Relaxed structures from a DFT study of the (211) twin boundary in β-Sn

They can include metastable forms and reference structures, such as a clean host or a free molecule. Learned potentials proposed many of the starting structures, and made any amorphous part.

One form of the boundary (Sn86), relaxed in r2SCAN:
86
Lattice="10.3451 8.1271 0 -4.8653 4.0636 0 0 0 29.3731" pbc="T T T"
Sn -0.263 2.883 1.405
Sn 1.622 6.888 1.357
Sn 8.308 6.884 1.397
Sn 2.782 3.164 1.749
Sn 4.642 7.22 1.748
Sn 6.471 11.272 1.765
Sn -1.763 4.743 3.441
Sn 4.91 4.669 3.377
Sn 6.794 8.738 3.434
Sn -0.434 1.074 3.847
Sn 1.356 5.089 3.787
Sn 3.111 9.125 3.794
Sn 5.139 10.712 5.343
Sn 3.224 6.684 5.532
Sn 1.415 2.715 5.645
Sn -2.261 2.786 5.696
Sn -0.408 6.821 5.724
Sn 6.175 6.828 5.702
Sn 1.819 8.449 7.503
Sn -1.003 1.025 7.75
Sn 0.431 4.711 7.818
Sn -2.655 4.815 7.866
Sn 3.656 4.852 7.904
Sn 4.241 10.186 8.172
Sn 6.476 8.25 8.311
Sn 6.792 10.97 9.929
Sn 2.802 2.821 9.957
Sn 1.143 6.771 10.049
Sn 4.315 6.92 9.998
Sn -0.394 2.746 10.147
Sn 7.579 6.516 10.703
Sn 5.405 4.894 12.046
Sn -1.21 4.916 12.102
Sn 7.422 9.065 12.145
Sn 0.578 0.689 12.185
Sn 2.343 4.837 12.162
Sn 4.443 8.715 12.439
Sn 0.628 3.109 14.019
Sn 2.386 7.19 14.04
Sn 9.145 7.204 14.059
Sn -2.449 2.81 14.445
Sn -0.69 6.818 14.426
Sn 6.043 6.781 14.409
Sn 3.858 5.303 16.043
Sn -2.829 5.307 16.084
Sn 5.742 9.308 16.092
Sn 0.838 4.971 16.434
Sn 2.697 9.027 16.435
Sn -0.991 0.919 16.452
Sn -1.314 3.453 18.12
Sn 7.243 7.448 18.128
Sn 0.57 7.522 18.063
Sn 2.369 3.065 18.48
Sn 4.124 7.101 18.474
Sn 5.914 11.116 18.534
Sn 0.341 1.478 20.03
Sn 2.256 5.507 20.219
Sn 4.064 9.476 20.332
Sn -0.695 5.363 20.388
Sn 5.888 5.369 20.41
Sn 7.74 9.404 20.382
Sn 3.661 3.742 22.189
Sn 6.483 11.166 22.437
Sn 5.049 7.479 22.505
Sn 1.824 7.339 22.591
Sn 8.135 7.376 22.553
Sn 1.238 2.005 22.858
Sn -0.997 3.941 22.998
Sn -1.313 1.221 24.615
Sn 2.678 9.37 24.644
Sn 1.165 5.271 24.684
Sn 4.337 5.42 24.735
Sn 5.874 9.444 24.833
Sn -2.099 5.674 25.39
Sn 0.075 7.296 26.732
Sn -1.942 3.126 26.832
Sn 6.689 7.274 26.788
Sn 3.137 7.354 26.848
Sn 4.902 11.501 26.872
Sn 1.036 3.476 27.125
Sn -3.665 4.987 28.745
Sn 3.094 5 28.726
Sn 4.851 9.081 28.705
Sn -0.563 5.409 29.095
Sn 6.169 5.373 29.112
Sn 7.929 9.381 29.132

One form of the boundary (Sn62), relaxed in r2SCAN:
62
Lattice="11.5572 -4.0636 0 1.8266 4.0636 0 0 0 32.3165" pbc="T T T"
Sn 11.85 -2.377 1.331
Sn 7.027 1.711 1.316
Sn 3.289 2.144 1.745
Sn 8.221 -1.939 1.797
Sn 3.624 -0.417 3.303
Sn 10.361 -0.422 3.396
Sn 6.593 -0.027 3.781
Sn 1.845 4.003 3.823
Sn 8.79 1.461 5.334
Sn 2.118 1.54 5.45
Sn 5.118 1.829 5.74
Sn 10.045 -2.28 5.846
Sn 12.178 -0.897 7.589
Sn 5.181 -0.634 7.589
Sn 8.197 -0.444 7.589
Sn 10.045 -2.28 9.332
Sn 5.118 1.829 9.438
Sn 2.118 1.54 9.728
Sn 8.79 1.461 9.844
Sn 6.593 -0.027 11.397
Sn 1.845 4.003 11.355
Sn 10.361 -0.422 11.782
Sn 3.624 -0.417 11.875
Sn 8.221 -1.939 13.381
Sn 3.289 2.144 13.433
Sn 11.85 -2.377 13.847
Sn 7.027 1.711 13.862
Sn 11.518 0.216 15.437
Sn 4.858 0.226 15.45
Sn 1.866 -0.216 15.899
Sn 8.525 -0.226 15.886
Sn 6.357 -1.711 17.475
Sn 1.534 2.377 17.49
Sn 10.095 -2.144 17.903
Sn 5.163 1.939 17.955
Sn 9.76 0.417 19.461
Sn 3.023 0.422 19.554
Sn 6.791 0.027 19.94
Sn 11.539 -4.003 19.981
Sn 4.593 -1.461 21.492
Sn 11.266 -1.54 21.608
Sn 8.266 -1.829 21.898
Sn 3.338 2.28 22.004
Sn 5.187 0.444 23.747
Sn 8.203 0.634 23.747
Sn 1.205 0.897 23.747
Sn 3.338 2.28 25.49
Sn 8.266 -1.829 25.596
Sn 11.266 -1.54 25.887
Sn 4.593 -1.461 26.003
Sn 11.539 -4.003 27.514
Sn 6.791 0.027 27.555
Sn 3.023 0.422 27.94
Sn 9.76 0.417 28.033
Sn 5.163 1.939 29.54
Sn 10.095 -2.144 29.592
Sn 6.357 -1.711 30.02
Sn 1.534 2.377 30.005
Sn 1.866 -0.216 31.596
Sn 8.525 -0.226 31.609
Sn 4.858 0.226 32.044
Sn 11.518 0.216 32.057

One form of the boundary (Sn28), relaxed in r2SCAN:
{"group": "P2_1", "cell": {"a": 4.455, "b": 28.63, "c": 6.339, "beta": 105.66}, "sites": [["Sn", "2a", 0.0299, 0.058, 0.7767], ["Sn", "2a", 0.0925, 0.2645, 0.253], ["Sn", "2a", 0.1141, 0.6302, 0.9004], ["Sn", "2a", 0.1203, 0.9875, 0.4112], ["Sn", "2a", 0.1241, 0.3333, 0.8558], ["Sn", "2a", 0.1267, 0.6916, 0.472], ["Sn", "2a", 0.2394, 0.9168, 0.0517], ["Sn", "2a", 0.2554, 0.4032, 0.5159], ["Sn", "2a", 0.3459, 0.1967, 0.9734], ["Sn", "2a", 0.3498, 0.4736, 0.1613], ["Sn", "2a", 0.3499, 0.8441, 0.7047], ["Sn", "2a", 0.4153, 0.1155, 0.5444], ["Sn", "2a", 0.4391, 0.7716, 0.3048], ["Sn", "2a", 0.4616, 0.5457, 0.7952]]}

One form of the boundary (Sn28), relaxed in r2SCAN:
{"group": "P2_1/c", "cell": {"a": 4.455, "b": 29.583, "c": 6.339, "beta": 105.66}, "sites": [["Sn", "4e", 0.0377, 0.1807, 0.825], ["Sn", "4e", 0.0454, 0.6135, 0.3398], ["Sn", "4e", 0.1727, 0.5423, 0.9692], ["Sn", "4e", 0.2952, 0.0254, 0.1226], ["Sn", "4e", 0.4101, 0.0935, 0.7591], ["Sn", "4e", 0.4339, 0.6564, 0.0896], ["Sn", "4e", 0.4562, 0.7444, 0.6412]]}

One form of the boundary (Sn86), relaxed in r2SCAN:
86
Lattice="8.5185 4.0636 0 -3.0387 8.1271 0 0 0 29.3533" pbc="T T T"
Sn 0.016 2.973 1.336
Sn 3.64 11.11 1.265
Sn 1.823 7.088 1.35
Sn 4.825 7.469 1.747
Sn 2.983 3.448 1.768
Sn -1.929 7.558 1.821
Sn -1.557 4.926 3.345
Sn 5.201 4.874 3.301
Sn 0.294 8.984 3.399
Sn 1.431 5.367 3.829
Sn 3.307 9.418 3.792
Sn -0.369 1.343 3.853
Sn 3.598 6.817 5.346
Sn 1.818 2.8 5.412
Sn 5.413 10.96 5.365
Sn 6.539 7.26 5.827
Sn 4.794 3.255 5.86
Sn -0.126 7.247 5.895
Sn 2.187 8.788 7.189
Sn 0.278 4.669 7.376
Sn 7 4.772 7.462
Sn 5.201 9.16 7.809
Sn 1.543 1.058 7.929
Sn 3.377 5.058 7.863
Sn 5.228 6.699 9.553
Sn 3.302 2.696 9.778
Sn -1.894 6.846 9.767
Sn -0.303 2.779 9.913
Sn 6.481 3.216 9.964
Sn 1.006 5.844 10.097
Sn 2.504 8.478 10.149
Sn 0.359 0.618 12.045
Sn -1.316 4.817 12.014
Sn 5.34 5.014 12.056
Sn 0.321 8.858 12.25
Sn 2.473 4.376 12.312
Sn 4.313 8.514 12.573
Sn 4.053 11.167 13.901
Sn 0.337 2.995 13.951
Sn 2.174 6.945 14.005
Sn -0.871 6.609 14.403
Sn 4.124 2.552 14.479
Sn 5.893 6.586 14.562
Sn 1.84 1.08 15.942
Sn 3.657 5.102 16.027
Sn 5.464 9.218 16.013
Sn 0.655 4.722 16.423
Sn 2.496 8.742 16.445
Sn 7.409 4.632 16.498
Sn 0.279 7.317 17.977
Sn 7.037 7.265 18.022
Sn 5.186 3.207 18.075
Sn 2.173 2.772 18.468
Sn 4.049 6.823 18.506
Sn 5.849 10.848 18.529
Sn 0.067 1.23 20.042
Sn 1.882 5.374 20.023
Sn 3.662 9.391 20.088
Sn -1.059 4.931 20.504
Sn 0.686 8.936 20.537
Sn 5.606 4.944 20.572
Sn 3.293 3.403 21.866
Sn -1.521 7.418 22.138
Sn 5.202 7.522 22.052
Sn 0.279 3.031 22.486
Sn 2.103 7.133 22.539
Sn 3.937 11.132 22.606
Sn 0.252 5.492 24.23
Sn 7.373 5.345 24.444
Sn 2.178 9.495 24.455
Sn -1.002 8.975 24.641
Sn 5.783 9.412 24.589
Sn 2.976 3.713 24.826
Sn 4.474 6.347 24.774
Sn 0.14 7.176 26.732
Sn 6.796 7.374 26.69
Sn 5.121 11.573 26.721
Sn 5.159 3.332 26.926
Sn 3.007 7.815 26.988
Sn 1.166 3.677 27.25
Sn 1.426 1.023 28.578
Sn 5.143 9.195 28.628
Sn 3.306 5.245 28.682
Sn 6.351 5.582 29.08
Sn -0.414 5.604 29.238
Sn 1.356 9.639 29.155

One form of the boundary (Sn86), relaxed in r2SCAN:
86
Lattice="6.6919 0 0 -1.2122 12.1907 0 0 0 29.353" pbc="T T T"
Sn 4.277 10.649 1.237
Sn 0.722 2.548 1.301
Sn 2.541 6.598 1.255
Sn 0.577 10.982 1.726
Sn 3.77 2.978 1.821
Sn 5.533 7.088 1.761
Sn 3.863 0.339 3.26
Sn 1.765 4.806 3.543
Sn 0.904 8.489 3.498
Sn 0.082 0.738 3.575
Sn 5.472 4.688 3.665
Sn 3.867 8.914 3.685
Sn -0.461 10.272 5.514
Sn 3.314 3.52 5.738
Sn 2.152 0.792 5.764
Sn 4.8 6.873 5.774
Sn 6.328 2.727 5.951
Sn 1.809 6.78 5.953
Sn 3.348 10.908 6.002
Sn 0.048 5.126 7.732
Sn 1.81 9.131 7.845
Sn 4.937 1.002 7.947
Sn 5.467 8.79 8.173
Sn 3.732 4.749 8.397
Sn 1.955 0.717 8.706
Sn 5.122 11.272 9.83
Sn 1.388 3.347 9.853
Sn 3.219 7.301 9.859
Sn 0.231 6.905 10.265
Sn 5.144 2.831 10.372
Sn 2.168 10.836 10.384
Sn 2.998 1.302 11.924
Sn 4.866 5.404 11.939
Sn -0.048 9.424 11.888
Sn -0.007 0.833 12.36
Sn 1.871 4.955 12.355
Sn 3.694 8.941 12.43
Sn -0.323 3.454 13.91
Sn 1.464 7.516 13.967
Sn 3.316 11.556 13.986
Sn 3.381 3.043 14.39
Sn 0.327 11.117 14.376
Sn 5.201 7.062 14.459
Sn 1.202 1.542 15.914
Sn 2.939 5.593 15.932
Sn 4.758 9.643 15.978
Sn 4.903 1.209 16.403
Sn -0.053 5.103 16.437
Sn 1.709 9.213 16.498
Sn 1.617 11.852 17.937
Sn 4.576 3.702 18.175
Sn 3.715 7.385 18.219
Sn 0.008 7.503 18.342
Sn 5.398 11.453 18.251
Sn 1.613 3.277 18.362
Sn 5.941 1.918 20.191
Sn 2.166 8.671 20.415
Sn 3.328 11.399 20.441
Sn 0.68 5.318 20.45
Sn 3.67 5.41 20.63
Sn -0.849 9.463 20.627
Sn 2.131 1.282 20.679
Sn 5.432 7.065 22.408
Sn 3.67 3.06 22.521
Sn 0.542 11.189 22.624
Sn 0.013 3.401 22.85
Sn 1.748 7.442 23.074
Sn 3.524 11.473 23.382
Sn 0.358 0.918 24.506
Sn 2.261 4.89 24.536
Sn 4.092 8.843 24.53
Sn 5.249 5.285 24.942
Sn 0.336 9.36 25.049
Sn 3.311 1.354 25.06
Sn 5.528 2.767 26.565
Sn 0.614 6.786 26.615
Sn 2.481 10.889 26.6
Sn 3.609 7.235 27.031
Sn 5.487 11.357 27.036
Sn 1.786 3.25 27.106
Sn 4.015 4.675 28.643
Sn 5.802 8.737 28.586
Sn 2.163 0.635 28.662
Sn 5.153 1.074 29.052
Sn 0.279 5.128 29.136
Sn 2.099 9.147 29.066

The cleaved cell (Sn28), relaxed in r2SCAN:
28
Lattice="4.8653 -4.0636 0 1.8266 4.0636 0 0 0 41.6302" pbc="T T F"
Sn 2.104 -1.364 7.516
Sn 5.626 -1.48 7.561
Sn 3.846 -3.172 9.323
Sn 2.462 0.82 9.487
Sn 1.971 3.014 11.537
Sn 3.681 -1.188 11.633
Sn 3.871 1.151 13.526
Sn 0.726 1.052 13.662
Sn 4.981 -0.776 15.604
Sn 1.785 -0.916 15.761
Sn 4.122 -2.855 17.669
Sn 2.37 1.262 17.76
Sn 3.303 -0.806 19.73
Sn 1.673 3.307 19.874
Sn 4.106 1.275 21.757
Sn 0.87 1.225 21.9
Sn 4.803 -0.77 23.87
Sn 1.689 -0.823 23.962
Sn 4.218 -2.947 25.869
Sn 2.548 1.256 26.026
Sn 3.158 -0.98 27.968
Sn 1.438 3.183 28.104
Sn 1.248 0.844 29.997
Sn 4.404 0.982 30.094
Sn 4.895 -1.212 32.143
Sn 1.414 -1.141 32.307
Sn 4.537 -3.395 34.114
Sn 3.193 0.552 34.069

The cleaved cell (Sn28), relaxed in r2SCAN:
28
Lattice="4.8653 -4.0636 0 1.8266 4.0636 0 0 0 41.6302" pbc="T T F"
Sn 5.259 0.759 7.537
Sn 2.008 0.77 7.623
Sn 2.055 3.097 9.446
Sn 3.635 -1.085 9.482
Sn 3.608 1.164 11.521
Sn 5.246 -2.971 11.669
Sn 5.109 -0.644 13.612
Sn 1.878 -0.776 13.684
Sn 2.119 1.502 15.599
Sn 3.826 -2.59 15.747
Sn 2.915 -0.512 17.762
Sn 1.681 3.496 17.829
Sn 4.483 1.221 19.645
Sn 0.948 1.535 20.007
Sn 1.331 -0.934 21.727
Sn 4.371 -0.641 22.038
Sn 4.579 -3.137 23.717
Sn 2.792 1.276 24.11
Sn 3.078 -1.251 25.768
Sn 6.129 -0.89 26.127
Sn 1.549 0.694 27.838
Sn 4.636 0.981 28.161
Sn 4.767 -1.507 29.896
Sn 2.974 2.84 30.17
Sn 3.305 0.505 32.059
Sn 4.669 -3.415 32.3
Sn 1.66 2.307 34.021
Sn 2.953 -1.628 34.093

The cleaved cell (Sn28), relaxed in r2SCAN under constraints:
28
Lattice="4.8653 -4.0636 0 1.8266 4.0636 0 0 0 41.6302" pbc="T T F"
Sn 4.093 -3.012 7.126
Sn 2.244 -1.02 8.232
Sn 1.259 2.459 8.702
Sn 5.415 0.893 10.243
Sn 2.513 0.47 10.751
Sn 2.204 3.054 12.351
Sn 4.07 -1.414 12.787
Sn 3.757 1.134 14.413
Sn 0.726 0.749 14.807
Sn 5.268 -0.766 16.435
Sn 2.22 -1.182 16.833
Sn 1.98 1.356 18.499
Sn 3.834 -3.035 18.85
Sn 3.407 -0.525 20.498
Sn 2.103 3.195 20.919
Sn 4.164 1.403 22.675
Sn 5.368 -2.55 22.823
Sn 1.4 -0.652 24.763
Sn 4.407 -0.546 24.966
Sn 4.39 -2.973 26.732
Sn 2.624 1.441 27.043
Sn 2.976 -1.058 28.733
Sn 6.003 -0.763 29.122
Sn 1.388 0.756 30.694
Sn 4.344 1.314 31.353
Sn 4.898 -1.249 32.732
Sn 1.115 -0.82 33.251
Sn 3.388 0.565 34.505

The cleaved cell (Sn28), relaxed in r2SCAN under constraints:
28
Lattice="4.8653 -4.0636 0 1.8266 4.0636 0 0 0 41.6302" pbc="T T F"
Sn 2.781 0.561 7.268
Sn 2.281 3.259 8.468
Sn 4.245 -1.352 9.01
Sn 3.648 1.251 10.357
Sn 0.729 0.711 11.063
Sn 5.268 -0.766 12.595
Sn 2.22 -1.182 12.993
Sn 1.98 1.356 14.659
Sn 3.834 -3.035 15.009
Sn 3.407 -0.525 16.657
Sn 2.103 3.195 17.078
Sn 4.164 1.403 18.834
Sn 5.368 -2.55 18.982
Sn 1.4 -0.652 20.922
Sn 4.407 -0.546 21.125
Sn 4.39 -2.973 22.892
Sn 2.624 1.441 23.202
Sn 2.976 -1.058 24.893
Sn 6.003 -0.763 25.282
Sn 1.383 0.775 26.931
Sn 4.397 1.251 27.28
Sn 4.735 -1.334 28.877
Sn 2.793 3.196 29.561
Sn 3.289 0.546 30.863
Sn 4.297 -2.93 31.407
Sn 2.162 2.657 32.989
Sn 2.976 -0.351 33.664
Sn 4.757 -2.668 34.362
